Relaxed point defects in Y4C7 (P21/c)

Each is one defect in a periodic cell, named by the atoms that it adds and removes. Nearby atoms may have rearranged, and its site needn't be the most stable one. Unless it was free, the lattice is the bulk crystal's, which may come from another functional.

C in place of one Y atom (C85Y47, charge -1), relaxed in r2SCAN:
132
Lattice="11.1227 0 0.0024 0 12.6074 0 1.6116 0 13.6187" pbc="T T T"
Y 2.712 3 0.062
Y 6.305 3.1 0.059
Y 10.24 3.09 0.097
C 4.506 4.915 0.634
C 8.217 4.86 0.629
C 0.835 4.928 0.654
C 2.839 11.151 0.657
C 6.553 11.172 0.678
C 10.233 11.161 0.685
Y 4.619 0.199 1.442
Y 0.884 0.208 1.456
Y 8.331 0.112 1.626
Y 2.993 6.813 1.585
Y 6.723 6.794 1.558
Y 10.415 6.815 1.593
C 1.258 5.001 1.905
C 4.953 4.998 1.879
C 8.666 4.971 1.868
C 4.786 8.455 2.044
C 1.078 8.467 2.061
C 8.494 8.457 2.05
C 6.452 1.796 2.347
C 2.723 1.796 2.364
C 10.156 1.797 2.39
Y 2.783 10.158 2.849
Y 6.472 10.116 2.877
Y 10.205 10.128 2.881
C 1.713 5.265 3.114
C 5.429 5.253 3.084
C 9.134 5.252 3.076
C 0.627 8.215 3.303
C 4.325 8.218 3.286
C 8.036 8.206 3.289
C 2.052 1.928 3.477
C 5.769 1.925 3.454
C 9.485 1.918 3.505
C 8.37 11.508 3.745
C 0.95 11.568 3.671
C 4.665 11.564 3.678
Y 3.593 3.849 3.934
Y 7.319 3.839 3.937
Y 11.009 3.845 3.957
C 3.655 8.093 4.397
C 7.366 8.081 4.401
C 11.076 8.09 4.415
C 1.601 2.169 4.72
C 5.3 2.165 4.691
C 9.015 2.157 4.742
C 1.417 11.3 4.882
C 5.132 11.303 4.894
C 8.851 11.283 4.965
Y 3.377 0.507 5.174
Y 7.081 0.511 5.192
Y 10.809 0.51 5.243
Y 5.481 6.492 5.34
Y 1.759 6.49 5.356
Y 9.176 6.479 5.354
C 3.543 4.856 6.108
C 7.252 4.861 6.107
C 10.961 4.85 6.119
C 1.857 11.217 6.123
C 5.575 11.219 6.132
C 9.292 11.236 6.199
Y 3.65 9.295 6.696
Y 7.364 9.289 6.703
Y 11.065 9.286 6.718
Y 1.648 3.3 6.922
Y 5.377 3.312 6.883
Y 9.083 3.28 6.978
C 3.465 1.411 7.439
C 7.145 1.488 7.384
C 10.895 1.414 7.477
C 1.793 7.793 7.482
C 5.488 7.789 7.464
C 9.201 7.79 7.474
Y 3.532 6.106 8.273
Y 7.253 6.099 8.286
Y 10.941 6.088 8.298
Y 1.958 12.135 8.388
Y 5.686 12.144 8.422
Y 9.411 12.182 8.485
C 7.505 1.254 8.642
C 3.9 1.333 8.686
C 11.339 1.332 8.737
C 7.435 10.415 8.876
C 11.152 10.438 8.895
C 3.732 10.461 8.876
C 5.363 4.531 9.164
C 1.654 4.553 9.198
C 9.079 4.61 9.215
Y 5.436 8.772 9.642
Y 1.729 8.773 9.672
Y 9.141 8.772 9.67
C 7.753 0.781 9.833
C 11.818 0.996 9.901
C 4.343 1.073 9.905
C 3.272 10.71 10.107
C 6.978 10.661 10.108
C 10.692 10.699 10.124
C 8.417 4.337 10.302
C 4.691 4.394 10.278
C 12.124 4.43 10.337
C 3.629 7.378 10.494
C 7.302 7.377 10.485
C 11.024 7.362 10.503
Y 2.479 2.5 10.702
Y 6.301 2.507 10.685
C 6.299 10.8 11.219
C 2.597 10.854 11.22
C 10.002 10.883 11.221
C 4.245 4.149 11.517
C 7.857 4.212 11.52
C 11.771 4.194 11.594
C 7.797 7.613 11.691
C 11.481 7.623 11.718
C 4.084 7.656 11.706
Y 9.767 5.683 11.909
Y 2.357 5.85 11.997
Y 6.023 5.831 11.965
C 9.687 1.742 12.066
Y 4.433 12.436 12.113
Y 8.069 12.405 12.055
Y 11.888 12.423 12.085
C 2.463 1.494 12.927
C 6.217 1.49 12.916
C 8.249 7.683 12.928
C 11.944 7.73 12.95
C 4.503 7.732 12.956
C 10.05 1.407 13.229
Y 2.616 9.631 13.504
Y 6.319 9.619 13.492
Y 10.028 9.636 13.499
